Relaxed surfaces of CsKTiO3 (C2/c)

Miller indices refer to the conventional cell with roughly a = 6.5 Å, b = 12.3 Å, c = 5.7 Å, beta = 96.5°. A slab's termination, or an adsorbate's site, needn't be the most stable one. Unless it was free, the lattice is the bulk crystal's, which may come from another functional.

A (10-1) slab (10 Cs, 10 K, 30 O and 10 Ti atoms), relaxed in r2SCAN:
60
Lattice="8.0406 0 0 0 12.1223 0 0 0 25.7043" pbc="T T F"
K 1.297 7.232 8.078
K 5.317 10.952 8.078
O 7.944 0.443 8.168
Cs 1.286 3.049 8.235
Cs 5.306 3.013 8.235
O 3.923 5.618 8.168
O 3.041 0.197 8.638
O 7.062 5.864 8.638
O 5.153 8.345 8.554
O 1.133 9.838 8.554
Ti 5.319 6.592 8.733
Ti 1.299 11.591 8.733
O 3.309 2.352 10.512
O 7.33 3.71 10.512
Ti 3.224 0.589 10.611
K 7.055 1.062 10.579
K 3.035 4.999 10.579
Ti 7.244 5.472 10.611
O 5.422 6.216 10.577
Cs 3.055 8.994 10.604
Cs 7.076 9.19 10.604
O 1.402 11.968 10.577
O 0.86 6.336 10.806
O 4.88 11.847 10.806
O 3.211 0.337 12.624
O 7.231 5.724 12.624
Cs 0.871 2.796 12.852
Cs 4.891 3.266 12.852
Ti 0.871 6.587 12.852
K 4.891 7.125 12.852
O 0.871 8.347 12.852
O 4.891 9.837 12.852
K 0.871 11.058 12.852
Ti 4.891 11.596 12.852
O 6.572 0.337 13.081
O 2.552 5.724 13.081
O 0.882 6.336 14.898
O 4.902 11.847 14.898
Ti 6.558 0.589 15.093
K 2.728 1.062 15.125
K 6.748 4.999 15.125
Ti 2.538 5.472 15.093
O 4.361 6.216 15.128
Cs 6.727 8.994 15.1
Cs 2.707 9.19 15.1
O 0.34 11.968 15.128
O 6.473 2.352 15.192
O 2.453 3.71 15.192
Ti 4.463 6.592 16.971
Ti 0.443 11.591 16.971
O 6.741 0.197 17.066
O 2.721 5.864 17.066
O 4.629 8.345 17.15
O 0.609 9.838 17.15
O 1.839 0.443 17.537
Cs 0.456 3.049 17.47
Cs 4.477 3.013 17.47
O 5.859 5.618 17.537
K 0.445 7.232 17.626
K 4.466 10.952 17.626

A (001) slab (4 Cs, 4 K, 12 O and 4 Ti atoms), relaxed in r2SCAN:
24
Lattice="6.3597 0 0 3.1798 6.0611 0 0 0 27.6527" pbc="T T F"
O 5.394 5.682 8.454
K 7.824 4.946 9.112
Cs 4.761 3 9.231
O 1.35 2.342 9.595
Ti 1.744 0.595 9.835
O 3.758 5.719 10.965
O 3.09 0.369 11.12
K 5.229 1.091 12.326
Cs 2.067 3.3 12.323
O 5.347 3.754 12.429
Ti 5.155 5.486 12.467
O 3.904 6.017 13.798
O 3.24 0.044 13.855
Ti 1.989 0.575 15.186
O 1.797 2.307 15.224
Cs 5.077 2.761 15.329
K 8.275 4.97 15.327
O 4.055 5.692 16.533
O 3.387 0.342 16.688
Ti 5.4 5.466 17.818
O 5.794 3.719 18.058
Cs 2.383 3.061 18.422
K 5.68 1.115 18.54
O 1.75 0.379 19.199

A (11-1) slab (6 Cs, 6 K, 18 O and 6 Ti atoms), relaxed in r2SCAN with the first 14 atoms held:
36
Lattice="6.8446 0 0 -2.6763 7.5821 0 0 0 28.9401" pbc="T T F"
Cs 1.077 0.025 12.417
Cs -0.419 3.76 12.356
O 1.639 6.332 13.14
O 2.651 2.999 13.563
Ti 2.834 4.909 13.619
K 4.583 1.263 13.778
O 4.399 5.461 14.226
O 0.148 2.113 14.714
K -0.035 6.312 15.162
Ti 1.714 2.666 15.321
O 1.896 4.575 15.377
O 2.908 1.243 15.8
Cs 3.471 7.55 16.523
Cs 4.967 3.814 16.584
Cs 2.734 0.21 8.176
O 4.711 2.27 8.915
K 4.728 4.958 9.365
O 2.845 6.866 9.373
Ti 5.793 1.094 9.716
O 0.662 1.547 9.906
O 0.356 6.032 10.584
K 2.85 2.58 10.848
Ti 1.965 6.435 11.167
O 4.995 0.79 11.384
O 3.158 5.028 11.597
O 1.389 2.547 17.343
O -0.448 6.784 17.556
Ti 2.582 1.14 17.773
K 1.697 4.995 18.092
O 4.192 1.543 18.356
O 3.885 6.027 19.035
Ti -1.246 6.48 19.224
O 1.703 0.709 19.567
K -0.181 2.616 19.575
O -0.164 5.305 20.025
Cs 1.813 7.365 20.764

A (010) slab (4 Cs, 4 K, 12 O and 4 Ti atoms), relaxed in r2SCAN:
24
Lattice="5.6411 0 0 -0.6751 6.3237 0 0 0 28.6802" pbc="T T F"
Cs 1.41 0 8.365
O 4.231 0 8.993
K 1.073 3.162 10.322
Ti 4.231 0 10.745
O 2.634 1.218 11.07
O -0.489 5.106 11.07
O 5.487 1.228 11.538
O 2.3 5.096 11.538
Ti 1.41 0 11.889
K 3.893 3.162 12.273
O 1.41 0 13.657
Cs 1.073 3.162 14.246
Cs 4.231 0 14.434
O 3.893 3.162 15.023
K 1.41 0 16.407
Ti 3.893 3.162 16.791
O -0.183 1.934 17.142
O 2.329 4.39 17.142
O 2.67 1.944 17.61
O 5.117 4.38 17.61
Ti 1.073 3.162 17.935
K 4.231 0 18.359
O 1.073 3.162 19.687
Cs 3.893 3.162 20.315
